Relaxed surfaces of GaIn4N5 (Pna21)

Miller indices refer to the conventional cell with roughly a = 6.0 Å, b = 17.3 Å, c = 5.6 Å. A slab's termination, or an adsorbate's site, needn't be the most stable one. Unless it was free, the lattice is the bulk crystal's, which may come from another functional.

A (100) slab (8 Ga, 32 In and 40 N atoms), relaxed in r2SCAN+rVV10:
80
Lattice="5.5926 0 0 0 17.3171 0 0 0 24.666" pbc="T T F"
N 4.97 10.404 7.199
N 4.973 3.422 7.265
N 4.727 6.951 7.375
N 4.949 17.182 7.422
In 2.945 10.309 7.464
In 2.903 13.9 7.536
N 4.94 13.982 7.452
In 2.959 3.495 7.61
In 2.92 17.314 7.615
Ga 2.96 6.923 7.762
In 5.57 5.222 8.182
In 5.561 8.667 8.232
In 5.554 12.134 8.239
In 5.566 1.68 8.288
N 2.121 5.318 8.314
N 2.116 8.531 8.305
N 2.11 12.08 8.26
N 1.904 15.596 8.305
Ga 5.537 15.585 8.271
N 2.122 1.759 8.507
N 4.939 15.577 10.195
N 4.735 1.717 10.346
N 4.942 5.219 10.31
In 2.781 15.635 10.334
Ga 2.799 1.737 10.4
In 2.794 5.187 10.433
In 2.79 8.656 10.421
N 4.945 8.793 10.377
N 4.944 11.993 10.387
In 2.79 12.078 10.355
N 2.136 0.138 11.284
N 2.14 3.333 11.288
In 5.568 3.433 11.291
In 5.562 6.975 11.349
N 1.93 10.383 11.319
Ga 5.57 10.392 11.288
In 5.561 13.845 11.288
N 2.129 13.866 11.313
In 5.559 17.308 11.296
N 2.136 6.919 11.508
N 4.933 10.398 13.158
N 4.726 6.935 13.347
In 2.766 10.342 13.317
In 2.763 0.01 13.37
In 2.765 3.472 13.378
N 4.925 3.452 13.353
Ga 2.774 6.925 13.378
In 2.772 13.885 13.375
N 4.936 13.984 13.378
N 4.932 17.179 13.382
In 5.586 8.661 14.245
In 5.591 12.13 14.233
In 5.578 1.682 14.331
In 5.587 5.24 14.311
N 2.148 5.324 14.279
N 2.148 8.524 14.289
Ga 0.003 15.58 14.266
N 1.939 15.6 14.32
N 2.146 12.098 14.356
N 2.143 1.741 14.471
N 4.918 15.558 16.159
Ga 2.741 1.732 16.394
N 4.701 1.721 16.361
In 2.758 5.183 16.427
N 4.906 5.237 16.406
In 2.765 8.65 16.434
N 4.913 8.786 16.36
N 4.917 12 16.352
In 2.77 15.637 16.378
In 2.774 12.095 16.484
Ga 0.164 10.394 16.904
In 0.124 0.004 17.05
In 0.107 3.417 17.13
In 0.162 13.822 17.056
N 2.152 0.135 17.244
N 2.143 3.335 17.214
In 0.149 7.008 17.202
N 1.93 10.366 17.291
N 2.177 13.895 17.401
N 2.174 6.913 17.467

A (010) slab (4 Ga, 16 In and 20 N atoms), relaxed in r2SCAN+rVV10 with the first 16 atoms held:
40
Lattice="5.5926 0 0 0 5.996 0 0 0 30.1366" pbc="T T F"
In 2.793 4.015 12.505
N 4.951 4.026 12.541
N 2.165 1.943 12.633
In 0.001 1.987 12.55
Ga 2.8 1.018 14.233
N 2.16 5.163 14.224
N 4.748 1.031 14.27
In 5.588 5.055 14.308
N 2.156 1.949 15.829
In 2.788 4.011 15.945
In 5.585 1.985 16
N 4.952 4.047 16.116
In 2.792 0.941 17.637
N 4.957 0.833 17.721
Ga 0.004 4.978 17.712
N 1.951 4.965 17.675
N 4.959 1.083 7.151
N 2.151 4.94 7.441
In 2.928 0.88 7.493
In 0.099 5.152 7.453
In 0.003 2.073 8.941
N 2.159 2.169 9.038
Ga 2.792 4.018 9.006
N 4.742 4.029 9.001
N 4.956 1.038 10.741
N 2.171 4.933 10.654
In 0.003 4.99 10.746
In 2.796 1.016 10.787
N 4.969 4.073 19.323
In 0.003 1.999 19.406
N 2.162 1.959 19.415
In 2.803 4.004 19.39
In 0.004 5.013 21.215
N 2.154 4.961 21.213
In 2.789 0.987 21.26
N 4.946 1.064 21.273
Ga 0.14 2.215 22.581
In 2.9 3.762 22.817
N 1.921 1.947 22.947
N 4.954 3.869 22.893

A (110) slab (8 Ga, 32 In and 40 N atoms), relaxed in r2SCAN+rVV10:
80
Lattice="5.5926 0 0 0 18.3258 0 0 0 25.2419" pbc="T T F"
N 4.944 13.094 7.164
N 4.698 3.9 7.333
In 2.907 13.19 7.452
N 2.137 15.11 7.642
Ga 2.921 4.108 7.708
N 2.139 5.786 7.738
In 0.09 5.644 7.807
In 0.094 14.898 7.868
N 4.961 0.546 8.323
N 4.72 9.844 8.468
In 2.925 0.733 8.552
In 5.555 2.532 8.717
N 2.119 2.697 8.731
In 5.555 11.749 8.703
Ga 2.943 9.972 8.84
N 2.121 11.677 8.801
N 4.939 6.541 9.598
In 2.789 6.608 9.59
In 2.778 15.703 9.587
N 4.929 15.639 9.743
N 2.129 8.639 9.904
In 5.573 8.561 9.878
N 2.12 17.705 9.949
In 5.566 17.691 9.957
N 4.945 12.582 10.701
N 4.947 3.149 10.789
In 2.78 3.309 10.774
In 2.779 12.475 10.772
N 1.932 14.403 11.102
Ga 5.573 14.385 11.112
In 5.573 5.187 11.16
N 2.149 5.319 11.249
In 2.781 0.043 11.896
N 4.938 0.146 11.897
In 2.784 9.164 11.927
N 4.935 9.182 11.858
N 1.933 1.983 12.221
Ga 5.571 1.965 12.217
In 5.561 11.194 12.239
N 2.139 11.175 12.376
N 4.935 14.998 12.866
Ga 2.775 5.882 13.025
N 4.73 5.865 13.021
In 2.764 14.979 13.003
N 2.141 7.701 13.345
In 5.578 7.805 13.346
In 5.58 17.009 13.315
N 2.139 16.991 13.384
N 4.945 2.528 13.993
In 2.777 2.66 14.082
Ga 2.777 11.788 14.13
N 4.728 11.77 14.14
In 5.577 4.538 14.468
N 2.15 4.698 14.453
N 2.149 13.591 14.541
In 5.575 13.698 14.47
In 2.77 8.482 15.285
N 4.916 8.468 15.293
N 4.926 17.534 15.338
In 2.776 17.612 15.364
N 2.133 10.534 15.499
N 2.143 1.306 15.644
In 5.586 1.239 15.652
In 5.574 10.47 15.655
N 4.917 14.496 16.441
Ga 0.147 16.201 16.402
N 4.915 5.151 16.511
In 2.759 5.315 16.525
In 2.759 14.424 16.538
In 0.129 7.114 16.69
N 1.924 16.329 16.774
N 2.165 7.301 16.919
In 2.886 2.203 17.435
In 2.89 11.275 17.374
N 4.935 2.061 17.504
Ga 0.125 3.739 17.534
N 4.934 11.063 17.6
In 0.111 12.983 17.79
N 1.902 3.947 17.909
N 2.148 13.079 18.078

A (120) slab (12 Ga, 48 In and 60 N atoms), relaxed in r2SCAN+rVV10 with the first 51 atoms held:
120
Lattice="5.5926 0 0 0 21.0639 0 0 0 28.9432" pbc="T T F"
N 4.952 9.013 11.428
N 2.154 5.128 11.592
In 5.59 5.105 11.621
In 2.797 3.098 11.831
N 4.961 3.054 11.914
In 5.585 20.219 12.099
N 2.156 20.057 12.167
Ga 2.8 18.215 12.31
N 4.748 18.253 12.3
N 2.165 14.092 12.645
In 0.001 14.185 12.633
N 4.748 12.228 12.826
Ga 2.8 12.25 12.795
Ga 0.004 8.231 13.101
N 1.951 8.254 13.07
In 2.797 6.296 13.263
N 4.961 6.389 13.252
N 1.951 2.228 13.596
Ga 0.004 2.266 13.586
N 4.952 0.424 13.729
In 2.788 0.263 13.797
N 2.165 17.427 13.982
In 0.001 17.383 14.065
In 2.793 15.377 14.275
N 4.951 15.353 14.304
N 2.156 11.468 14.468
N 4.957 9.277 14.629
In 5.585 11.348 14.596
In 2.792 9.408 14.669
N 4.957 3.327 15.102
N 2.154 5.358 15.079
In 5.59 5.394 15.068
In 2.792 3.319 15.239
In 5.588 20.575 15.587
N 4.951 18.537 15.746
N 2.16 20.568 15.724
In 2.793 18.501 15.758
In 2.788 12.547 16.23
In 5.588 14.487 16.157
N 2.16 14.618 16.197
N 4.952 12.427 16.357
N 2.154 8.542 16.521
In 5.59 8.518 16.55
In 2.797 6.511 16.761
N 4.961 6.468 16.844
In 5.585 2.568 17.029
N 2.156 2.407 17.097
Ga 2.8 0.565 17.24
N 4.748 0.603 17.23
N 2.165 17.506 17.574
In 0.001 17.599 17.563
N 2.15 16.692 7.226
In 0.102 16.651 7.339
N 4.718 14.833 7.352
N 2.154 10.715 7.72
Ga 2.929 15.081 7.685
In 0.105 10.591 7.832
N 4.705 8.787 7.881
N 1.901 4.835 8.13
Ga 2.92 9.089 8.174
N 4.927 2.946 8.342
In 2.873 3.035 8.438
Ga 0.117 4.621 8.495
N 1.936 19.937 8.636
In 2.772 18.025 8.763
N 4.932 18.07 8.781
Ga 0.155 19.767 8.976
In 5.59 13.939 9.067
N 2.151 14.024 9.072
N 4.951 11.927 9.328
In 2.799 11.994 9.3
In 5.569 7.922 9.614
N 2.134 8.044 9.568
N 4.927 5.88 9.706
In 2.772 5.992 9.678
N 2.143 1.946 10.129
In 5.586 1.956 10.104
N 4.923 20.972 10.179
In 2.77 20.972 10.255
In 0.004 17.12 10.685
N 4.953 15.089 10.798
N 2.171 17.181 10.765
In 2.793 15.119 10.858
In 5.59 11.077 11.219
In 2.791 9.15 11.333
N 2.165 11.222 11.256
N 4.749 15.644 17.744
Ga 2.805 15.668 17.709
Ga 0.005 11.624 18.017
N 1.957 11.669 18.011
In 2.806 9.716 18.196
N 4.973 9.783 18.205
N 1.934 5.664 18.544
Ga 5.576 5.698 18.552
In 2.786 3.702 18.735
N 4.943 3.853 18.664
N 2.15 20.834 18.921
In 5.58 20.823 19.062
In 2.789 18.801 19.232
N 4.944 18.791 19.251
N 2.152 14.868 19.387
N 4.952 12.709 19.535
In 5.592 14.763 19.537
In 2.797 12.836 19.641
N 4.965 6.71 20.044
In 2.915 6.834 20.001
In 5.579 8.727 20.093
N 2.142 8.797 20.096
In 0.104 2.805 20.394
In 2.903 1.024 20.51
N 2.154 2.963 20.637
N 4.952 0.891 20.76
In 0.129 17.747 20.946
In 2.932 16.076 20.986
N 2.17 18.014 21.125
In 0.139 11.767 21.298
N 4.964 15.826 21.283
N 2.167 12.079 21.54
In 2.945 10.148 21.56
N 4.975 9.894 21.788

A (130) slab (12 Ga, 48 In and 60 N atoms), relaxed in r2SCAN+rVV10 with the first 48 atoms held:
120
Lattice="5.5926 0 0 0 24.9689 0 0 0 26.709" pbc="T T F"
In 2.797 1.416 11.132
In 2.793 13.936 11.104
N 4.951 13.919 11.137
N 4.961 1.39 11.222
N 1.951 6.715 11.328
Ga 0.004 6.699 11.364
In 5.588 19.291 11.364
N 2.16 19.311 11.499
In 2.797 4.834 11.904
N 4.961 4.923 11.875
In 2.793 17.292 11.941
N 4.951 17.324 11.922
N 2.156 10.143 12.065
In 5.585 10.05 12.213
In 5.585 22.573 12.173
N 2.156 22.428 12.272
N 4.957 8.026 12.654
In 2.792 8.162 12.668
Ga 2.8 20.651 12.776
N 4.748 20.685 12.759
Ga 0.004 0.947 13.016
N 1.951 0.912 13.034
In 5.588 13.435 13.124
N 2.16 13.571 13.138
N 4.952 24.139 13.52
In 2.788 11.548 13.579
In 2.788 23.994 13.619
N 4.952 11.455 13.727
N 2.154 4.273 13.87
In 5.59 4.306 13.851
N 2.165 16.674 13.917
In 0.001 16.763 13.888
N 4.957 2.287 14.293
In 2.792 2.306 14.429
Ga 2.8 14.898 14.428
N 4.748 14.882 14.464
N 2.165 20.207 14.57
N 2.154 7.679 14.655
In 5.59 7.662 14.688
In 0.001 20.181 14.66
In 2.797 5.736 15.291
N 4.951 18.238 15.295
In 2.793 18.256 15.262
N 4.961 5.71 15.381
Ga 0.004 11.019 15.522
N 1.951 11.035 15.487
In 5.588 23.611 15.522
N 2.16 23.63 15.657
N 1.919 2.384 7.157
N 2.139 14.972 7.342
In 0.093 14.79 7.414
Ga 0.141 2.252 7.57
N 4.947 12.866 7.691
N 4.934 0.594 7.76
In 2.88 0.693 7.839
N 2.186 5.837 7.92
In 2.908 13.13 7.928
N 2.145 18.087 8.14
In 0.169 5.679 8.241
In 0.106 18.182 8.215
In 2.783 3.877 8.403
N 4.936 3.744 8.481
N 4.722 16.34 8.546
Ga 2.756 16.341 8.554
N 1.94 21.562 8.854
N 2.172 9.267 8.972
In 0.136 9.096 9.152
Ga 0.154 21.515 9.19
In 2.778 7.272 9.349
N 4.907 19.816 9.33
In 2.751 19.69 9.358
N 4.931 7.155 9.534
In 5.588 12.426 9.685
In 0.001 24.921 9.672
N 2.15 24.902 9.7
N 2.149 12.341 9.774
N 4.924 22.927 10.139
Ga 2.778 10.553 10.238
In 2.771 22.923 10.211
N 4.728 10.559 10.29
N 2.173 15.879 10.421
N 2.171 3.357 10.475
In 0.01 15.852 10.521
In 0.015 3.333 10.569
N 4.971 9.244 16.045
In 2.808 9.166 16.056
In 2.813 21.632 16.06
N 4.972 21.644 16.118
N 2.144 14.468 16.23
N 2.128 1.766 16.424
In 5.569 1.952 16.369
In 5.584 14.4 16.39
N 4.948 12.374 16.784
N 4.738 0.054 16.929
In 2.792 12.504 16.855
Ga 2.791 0.01 16.957
N 1.919 5.223 17.25
Ga 5.545 5.246 17.248
N 2.131 17.868 17.336
In 5.568 17.745 17.38
In 2.895 3.362 17.582
In 2.952 15.904 17.572
N 4.94 3.486 17.66
N 4.981 15.765 17.875
In 5.57 8.587 18.101
N 2.133 8.653 18.097
N 2.144 21.017 18.091
Ga 2.968 19.32 18.245
In 5.581 21.08 18.188
N 4.95 6.609 18.438
In 2.909 6.714 18.385
N 4.739 19.218 18.615
In 0.131 11.806 18.701
In 0.104 24.357 18.711
N 2.156 24.566 18.724
N 2.162 12.153 18.869
In 2.945 22.701 19.2
In 2.939 10.261 19.269
N 4.969 10.061 19.542
N 4.972 22.608 19.563
